Relaxed surfaces of CaFeO4 (I41/a)

Miller indices refer to the conventional cell with roughly a = 5.0 Å, c = 11.6 Å. A slab's termination, or an adsorbate's site, needn't be the most stable one. Unless it was free, the lattice is the bulk crystal's, which may come from another functional.

A (121) slab (10 Ca, 10 Fe and 40 O atoms), relaxed in r2SCAN with the first 20 atoms held:
60
Lattice="6.8644 0 0 -1.4123 9.7481 0 0 0 25.4447" pbc="T T F"
O 0.198 3.748 10.684
Ca 5.148 2.24 10.802
O 3.358 9.62 11.255
Fe 3.533 5.702 11.351
Fe 1.919 9.165 11.899
O 2.094 5.247 11.996
Ca 1.716 2.879 12.448
O -0.198 1.371 12.567
O 4.526 6.094 12.598
O -0.97 8.554 12.632
O 2.787 0.668 12.813
O 4.156 3.128 12.846
O 2.015 7.85 12.878
Ca 0.101 6.342 12.997
O -0.277 3.975 13.449
Fe 6.763 0.057 13.545
Fe 5.148 3.519 14.094
O 3.911 9.35 14.19
Ca 3.533 6.982 14.643
O 1.619 5.474 14.761
O -1.063 9.342 7.221
O 2.846 5.861 7.594
O 2.056 1.784 7.942
O -0.576 8.388 7.948
Fe 5.868 0.576 8.158
O 5.037 2.002 8.197
O 5.997 4.734 8.243
O 1.813 5.305 8.241
Ca 3.41 3.648 8.359
O 3.538 8.983 8.384
Ca 1.621 7.515 8.915
Fe 1.889 1.127 9.466
O -0.008 0.794 9.564
Fe -0.598 4.929 9.811
O 2.804 2.299 10.329
O 4.486 4.531 10.3
O 3.316 6.984 10.311
O 0.861 9.274 10.306
O -0.139 6.504 10.354
Ca 5.211 8.341 10.444
Ca 3.47 0.88 15.001
O 5.366 2.238 15.133
O 1.957 2.718 15.091
O 4.196 4.69 15.144
O -0.987 6.922 15.116
O -0.456 9.696 15.138
Fe 2.416 4.292 15.634
O 1.825 8.427 15.881
Fe -0.072 8.095 15.979
Ca 0.197 1.707 16.53
O 5.144 0.239 17.06
Ca 5.271 5.574 17.086
O 0.004 3.917 17.201
O 2.685 4.489 17.202
O 3.644 7.221 17.248
Fe 2.814 8.646 17.286
O 2.393 0.834 17.497
O -0.239 7.437 17.503
O 5.837 3.361 17.851
O 1.468 9.628 18.224

A (101) slab (6 Ca, 6 Fe and 24 O atoms), relaxed in r2SCAN with the first 14 atoms held:
36
Lattice="4.995 0 0 -2.4975 6.3939 0 0 0 28.0963" pbc="T T F"
O 0.018 1.048 11.39
O -0.018 5.886 12.108
Fe -1.249 4.822 12.324
O 1.863 2.456 12.657
O -0.634 3.516 13.107
O 2.515 5.407 13.239
Ca 3.746 1.137 13.473
Ca 1.249 3.846 14.623
O -0.018 5.971 14.857
O 0.634 1.467 14.989
O 3.132 2.527 15.439
Fe 1.249 0.162 15.772
O 2.515 5.491 15.988
O -0.018 3.935 16.706
O 2.302 1.712 7.142
Fe 1.571 0.888 8.295
O -0.613 5.684 8.325
O -0.037 1.182 8.483
Ca -1.261 3.299 8.753
O 1.416 3.921 8.804
O 2.358 1.433 9.743
O 0.665 3.612 10.003
Ca 1.326 5.895 10.08
O 3.147 4.425 10.835
Fe 1.233 2.18 11.137
Fe 3.762 2.804 16.959
O 1.848 0.558 17.261
Ca 1.171 5.483 18.016
O 4.33 1.373 18.092
O 2.637 3.551 18.354
O 3.579 1.063 19.291
Ca 1.26 1.685 19.343
O 0.037 3.802 19.613
Fe -1.571 4.095 19.802
O -1.885 5.694 19.771
O 2.694 3.272 20.956

A (112) slab (8 Ca, 8 Fe and 32 O atoms), relaxed in r2SCAN:
48
Lattice="6.8644 0 0 0 7.064 0 0 0 27.1343" pbc="T T F"
O 2.168 5.819 7.284
O 2.569 3.096 7.601
Ca 1.663 0.97 7.903
Fe 1.808 4.453 8.094
O 0.229 4.192 8.176
O 6.539 0.375 8.904
O 3.083 0.636 9.454
O 4.835 3.888 9.489
O 4.857 5.217 9.696
O 2.207 4.702 9.761
Fe 3.361 6.203 10.345
O 0.921 2.107 10.359
Fe 6.759 0.801 10.462
Ca 3.316 2.532 10.649
Ca 6.82 4.308 10.624
O 5.358 1.246 11.167
O 0.558 6.579 11.242
O 4.894 3.858 12.066
O 3.412 6.499 12.056
O 1.129 3.906 12.623
O 2.956 2.054 12.914
O 0.474 1.323 13.409
Fe 1.528 2.576 13.518
Ca 4.85 0.678 13.59
Fe 4.984 4.325 13.627
Ca 1.662 6.224 13.555
O 6.037 5.579 13.737
O 3.555 4.846 14.23
O 5.382 2.996 14.525
O 3.101 0.399 15.087
O 1.62 3.041 15.08
O 5.955 0.322 15.905
O 1.152 5.651 15.977
Ca 6.558 2.594 16.523
Ca 3.197 4.37 16.495
Fe 6.618 6.1 16.684
Fe 3.155 0.697 16.799
O 5.59 4.795 16.79
O 4.307 2.199 17.385
O 1.656 1.683 17.451
O 1.68 3.011 17.657
O 3.427 6.264 17.694
O 6.84 6.526 18.241
O 6.285 2.71 18.97
Fe 4.707 2.446 19.052
Ca 4.851 5.927 19.24
O 3.943 3.802 19.546
O 4.348 1.08 19.861

A (123) slab (12 Ca, 12 Fe and 48 O atoms, net moment 2 μB), relaxed in r2SCAN with the first 26 atoms held:
72
Lattice="6.8644 0 0 -1.8174 11.0204 0 0 0 26.5638" pbc="T T F"
O 2.966 9.562 11.289
O 5.311 3.123 11.393
Ca 5.854 5.493 11.583
O 3.415 5.074 11.794
O 0.43 1.497 12.041
O -0.913 9.743 12.012
Fe 2.422 3.795 12.069
Fe 5.854 2.097 12.554
O 0.983 4.396 12.581
O 0.508 7.17 12.611
O 4.862 0.819 12.829
Ca 2.422 0.399 13.039
O 2.966 2.77 13.23
O 3.493 7.351 13.334
Ca 4.037 9.722 13.525
O 1.597 9.302 13.735
O 5.951 2.951 13.953
O 5.477 5.726 13.982
Fe 0.605 8.024 14.01
Fe 4.037 6.326 14.495
O -0.835 8.624 14.523
O 0.508 0.378 14.552
O 3.045 5.047 14.77
Ca 0.605 4.628 14.981
O 1.149 6.999 15.171
O 3.493 0.559 15.275
O 0.647 5.381 7.271
O 2.313 3.426 7.93
O 5.421 7.405 7.879
Ca 0.839 7.501 8.112
O 2.443 2.082 8.183
Fe 0.851 4.392 8.565
O -0.184 3.088 8.703
O 2.086 9.729 8.726
O 2.876 6.926 8.833
Fe 4.483 6.673 8.964
Ca 4.334 2.857 9.268
O 4.845 5.114 9.289
O -1.29 9.963 9.316
O 5.302 0.749 9.71
Ca 0.843 1.22 9.713
O 0.778 5.516 9.844
Fe 2.423 10.55 10.066
O 0.497 8.183 10.235
O 4.785 7.396 10.512
Fe -0.915 8.98 10.548
O 2.877 0.281 10.638
O 2.29 3.006 10.643
Ca 2.389 7.181 11.208
Ca 4.005 2.92 15.373
Fe 0.503 1.204 15.995
O 4.182 7.101 15.953
O 3.52 9.774 15.976
O 1.647 2.767 16.094
O 5.931 1.967 16.318
Fe 2.184 10.6 16.504
O 6.008 4.811 16.761
Ca -1.256 8.908 16.837
O 1.091 9.408 16.83
O 0.816 0.16 17.202
Ca 2.234 7.419 17.25
O 3.738 3.41 17.662
Fe 2.02 3.343 17.763
O 1.502 5.19 17.816
O 4.309 0.398 17.859
O -0.127 7.17 17.973
Fe -0.178 5.53 18.057
Ca 5.527 2.422 18.5
O 4.069 8.259 18.534
O 0.861 2.653 18.751
O 2.992 8.432 19.235
O -0.78 4.901 19.391
